Relaxed structures from a DFT study of interstitial H in amorphous In-Zn oxide (In:Zn = 1:2)

They can include metastable forms and reference structures, such as a clean host or a free molecule. Learned potentials proposed many of the starting structures, and made any amorphous part.

A periodic cell (HIn24O84Zn48, charge -1), relaxed in HSE06:
157
Lattice="12.4766 0 0 0 12.4766 0 0 0 12.4766" pbc="T T T"
Zn 2.631 7.905 0.096
O 8.657 0.579 0.162
O 9.59 9.083 0.165
O 11.182 11.36 0.196
O 2.673 9.867 0.299
In 6.546 0.003 0.6
O 11.896 6.472 0.619
In 0.756 10.659 0.637
O 11.951 2.087 0.706
In 7.319 9.199 0.763
O 9.288 6.417 0.924
Zn 9.25 2.299 1.113
Zn 10.617 5.033 1.107
O 1.631 4.482 1.303
In 7.43 5.679 1.31
O 5.208 9.311 1.301
Zn 10.858 7.965 1.403
O 4.509 12.243 1.357
In 9.614 11.657 1.51
O 4.674 3.178 1.58
In 1.255 2.259 1.697
In 3.609 5.056 1.745
O 5.456 5.993 1.675
Zn 0.917 6.262 1.779
Zn 3.744 10.52 1.821
O 2.851 7.136 1.877
O 0.205 9.067 1.885
O 7.744 10.91 1.944
O 8.124 3.765 1.997
Zn 6.354 3.016 2.527
O 0.778 12.041 2.478
O 6.684 1.073 2.593
O 9.763 1.067 2.57
In 5.005 7.757 2.633
O 7.228 8.119 2.707
Zn 3.443 2.366 2.958
O 10.858 4.542 2.987
H 11.48 3.777 3.132
Zn 5.199 0.024 3.288
In 11.641 0.589 3.365
O 0.046 2.48 3.38
O 10.57 7.886 3.362
O 10.553 11.122 3.422
Zn 1.624 8.523 3.467
Zn 11.697 9.57 3.525
O 3.022 10.014 3.562
Zn 7.187 9.964 3.607
O 0.765 6.683 3.671
Zn 8.177 1.044 3.784
Zn 8.864 4.124 3.782
O 3.272 4.281 3.754
Zn 8.704 7.598 3.894
Zn 2.046 11.777 3.912
O 3.551 0.741 4.059
O 6.459 4.011 4.173
O 4.756 6.948 4.441
Zn 1.78 5.262 4.522
In 11.301 6.181 4.489
O 5.848 11.021 4.451
Zn 4.945 5.007 4.65
O 9.101 5.836 4.719
O 8.698 2.604 4.969
O 8.376 9.22 4.994
O 0.505 9.429 5.027
Zn 9.498 10.808 5.071
Zn 0.573 2.636 5.182
Zn 4.328 10.121 5.157
O 0.009 4.547 5.399
O 8.388 12.373 5.366
O 11.651 1.044 5.459
Zn 6.805 2.952 5.737
Zn 9.783 1.34 5.897
O 1.707 11.973 5.89
O 5.763 1.399 6.068
In 3.714 0.952 6.158
O 2.222 2.54 6.249
O 2.36 6.006 6.216
Zn 4.244 6.966 6.303
O 3.474 8.916 6.34
O 11.393 7.109 6.441
Zn 11.552 9.022 6.407
Zn 8.502 5.357 6.501
Zn 12.257 12.026 6.524
O 10.742 10.77 6.633
In 6.593 12.018 6.556
O 4.735 4.919 6.666
Zn 7.61 8.738 6.69
In 1.876 10.118 6.84
O 4.491 11.511 6.785
Zn 2.946 4.262 6.978
Zn 11.742 4.27 7.109
O 7.359 3.976 7.329
In 1.003 6.985 7.327
O 5.923 7.882 7.306
O 8.579 7.106 7.475
O 7.796 10.535 7.545
O 9.957 4.5 7.664
O 9.672 1.092 7.807
Zn 1.433 1.468 7.805
O 0.468 8.922 7.865
Zn 9.483 11.536 7.955
Zn 8.821 2.92 8.113
O 0.048 2.813 8.184
Zn 4.333 8.753 8.18
O 3.27 1.106 8.342
Zn 5.687 4.433 8.298
O 0.253 0.005 8.415
In 10.322 6.499 8.519
O 12.343 5.762 8.563
O 2.782 7.556 8.57
Zn 11.34 1.36 8.772
O 6.37 12.381 8.849
O 2.434 10.527 8.879
In 4.243 11.738 8.942
O 2.703 4.381 8.99
In 7.042 7.136 8.963
Zn 0.8 4.208 9.294
Zn 3.487 2.606 9.539
O 5.229 9.836 9.459
O 5.485 5.976 9.614
O 5.357 3.097 9.675
Zn 1.414 8.803 9.706
In 7.247 10.536 9.69
Zn 6.441 1.492 9.876
O 8.305 2.306 9.906
O 8.656 5.801 9.979
O 8.068 8.627 9.957
O 9.38 11.32 9.955
Zn 1.132 11.558 9.965
In 3.339 6.253 10.054
O 10.833 7.593 10.331
O 11.031 1.45 10.635
Zn 9.223 0.718 10.789
O 0.2 9.973 10.816
In 8.246 4.039 10.964
O 1.598 7.251 11.008
In 10.644 9.959 11.014
O 4.083 11.843 10.993
O 0.294 4.457 11.108
Zn 12.321 6.496 11.181
In 9.016 7.331 11.437
O 4.23 7.833 11.386
O 3.048 2.377 11.456
Zn 11.507 3.113 11.576
In 4.59 9.905 11.551
Zn 5.52 6.376 11.73
O 6.152 1.543 11.803
O 6.67 10.676 11.801
O 1.327 12.313 11.8
In 5.014 3.244 11.922
Zn 2.01 4.004 11.922
O 3.751 5.066 11.866
Zn 12.039 0.557 12.04
O 6.653 4.619 12.067
Zn 3.19 0.512 12.236
O 9.816 3.727 12.296
O 7.09 7.368 12.301

A periodic cell (In24O84Zn48), relaxed in r2SCAN:
156
Lattice="12.4766 0 0 0 12.4766 0 0 0 12.4766" pbc="T T T"
Zn 2.754 7.876 0.081
O 9.53 9.046 0.134
O 8.657 0.548 0.155
O 2.765 9.83 0.224
O 11.229 11.306 0.158
In 0.821 10.569 0.589
In 6.54 12.421 0.574
O 11.912 6.593 0.655
O 12.293 1.941 0.834
O 9.297 6.306 0.79
In 7.353 9.187 0.8
Zn 8.99 2.289 1.151
In 1.798 2.528 1.239
Zn 10.754 5.029 1.167
In 7.433 5.647 1.349
O 5.228 9.265 1.309
O 1.587 4.597 1.362
Zn 10.547 7.838 1.393
O 4.481 12.195 1.371
In 9.668 11.681 1.52
O 4.238 3.036 1.689
In 3.574 5.115 1.843
Zn 3.745 10.445 1.843
Zn 0.886 6.926 1.87
O 2.965 7.174 1.888
O 0.459 9.006 1.963
O 7.768 10.927 1.962
O 7.918 3.709 2.135
O 5.54 5.766 2.096
O 0.929 11.95 2.313
O 6.715 1.041 2.523
O 9.89 1.175 2.518
Zn 6.143 2.934 2.489
In 5.089 7.722 2.69
O 7.278 8.129 2.729
In 11.973 0.918 2.899
O 10.884 4.618 2.999
O 1.337 2.084 3.249
Zn 5.226 0.016 3.27
O 10.539 7.925 3.318
O 10.642 11.15 3.32
Zn 11.715 9.575 3.411
Zn 7.233 10.008 3.631
O 3.081 10.128 3.636
Zn 8.222 1.079 3.706
Zn 9.171 4.065 3.675
Zn 3.611 2.651 3.755
O 0.795 6.917 3.818
Zn 1.683 8.747 3.757
Zn 2.117 11.999 3.843
O 3.182 4.532 3.873
Zn 8.691 7.604 3.987
O 3.693 0.768 4.16
O 5.583 3.347 4.281
In 11.279 6.163 4.415
O 5.89 11.047 4.501
Zn 1.732 5.46 4.622
O 4.927 7.011 4.574
Zn 4.984 5.093 4.714
O 8.997 5.815 4.686
O 8.616 2.675 4.901
Zn 9.571 10.889 4.934
Zn 0.732 2.742 4.969
O 8.435 9.275 5.008
O 11.733 1.268 5.089
O 0.439 9.629 5.059
Zn 4.351 10.154 5.223
O 8.441 12.435 5.293
O 0.057 4.531 5.364
Zn 9.871 1.429 5.737
Zn 6.774 2.877 5.724
O 1.732 12.133 5.85
In 3.759 0.941 6.287
O 2.308 2.591 6.258
O 3.353 8.945 6.328
Zn 12.238 12.208 6.252
O 5.801 1.393 6.405
Zn 8.448 5.294 6.443
O 2.362 6.068 6.365
Zn 4.226 7.008 6.363
O 11.347 7.168 6.381
Zn 11.475 9.103 6.364
O 10.774 10.915 6.526
In 6.658 12.004 6.55
Zn 7.593 8.77 6.662
O 4.732 4.982 6.758
In 1.785 10.258 6.806
O 4.514 11.475 6.842
Zn 11.754 4.222 7.059
Zn 2.944 4.287 7.051
O 7.322 3.929 7.315
In 0.91 7.071 7.337
O 5.855 7.976 7.284
O 8.508 7.078 7.409
O 7.858 10.548 7.538
O 9.947 4.474 7.568
O 9.753 1.153 7.675
Zn 1.401 1.498 7.74
O 0.382 9.024 7.849
Zn 9.547 11.595 7.898
Zn 8.815 2.891 8.082
Zn 4.235 8.861 8.148
O 0.042 2.834 8.21
O 0.198 0.011 8.299
Zn 5.652 4.269 8.328
In 10.264 6.473 8.446
O 3.173 1.102 8.484
O 12.287 5.788 8.561
O 2.654 7.685 8.705
Zn 11.334 1.377 8.801
O 2.439 10.597 8.845
In 6.961 7.101 8.865
O 6.425 12.385 8.929
In 4.289 11.767 8.979
O 2.614 4.357 9.089
Zn 0.682 4.23 9.386
O 5.237 9.821 9.438
O 5.477 5.88 9.585
Zn 1.427 8.919 9.63
Zn 3.29 2.578 9.741
In 7.282 10.536 9.67
O 5.192 3.022 9.772
O 8.31 2.276 9.898
O 8.634 5.737 9.946
O 7.973 8.57 9.925
O 9.434 11.319 9.912
Zn 1.092 11.614 9.86
Zn 6.405 1.493 9.963
In 3.372 6.227 9.974
O 10.754 7.674 10.28
O 11.073 1.437 10.698
Zn 9.243 0.693 10.789
O 0.265 9.889 10.825
In 8.264 3.992 11.025
In 10.663 9.913 10.982
O 4.296 11.84 11.032
O 0.044 4.515 11.159
Zn 12.163 6.647 11.168
O 1.627 6.89 11.221
O 4.27 7.77 11.314
In 8.906 7.305 11.37
In 4.678 9.838 11.532
Zn 5.559 6.288 11.625
O 1.394 12.23 11.703
O 2.899 2.242 11.801
Zn 11.508 3.031 11.783
O 6.736 10.627 11.802
O 6.194 1.627 11.917
O 3.778 5.073 11.94
Zn 12.129 0.484 12.012
In 4.888 3.213 12.034
Zn 1.721 5.032 11.998
O 6.614 4.575 12.111
Zn 3.248 0.31 12.248
O 9.795 3.638 12.438
O 7.017 7.311 12.384
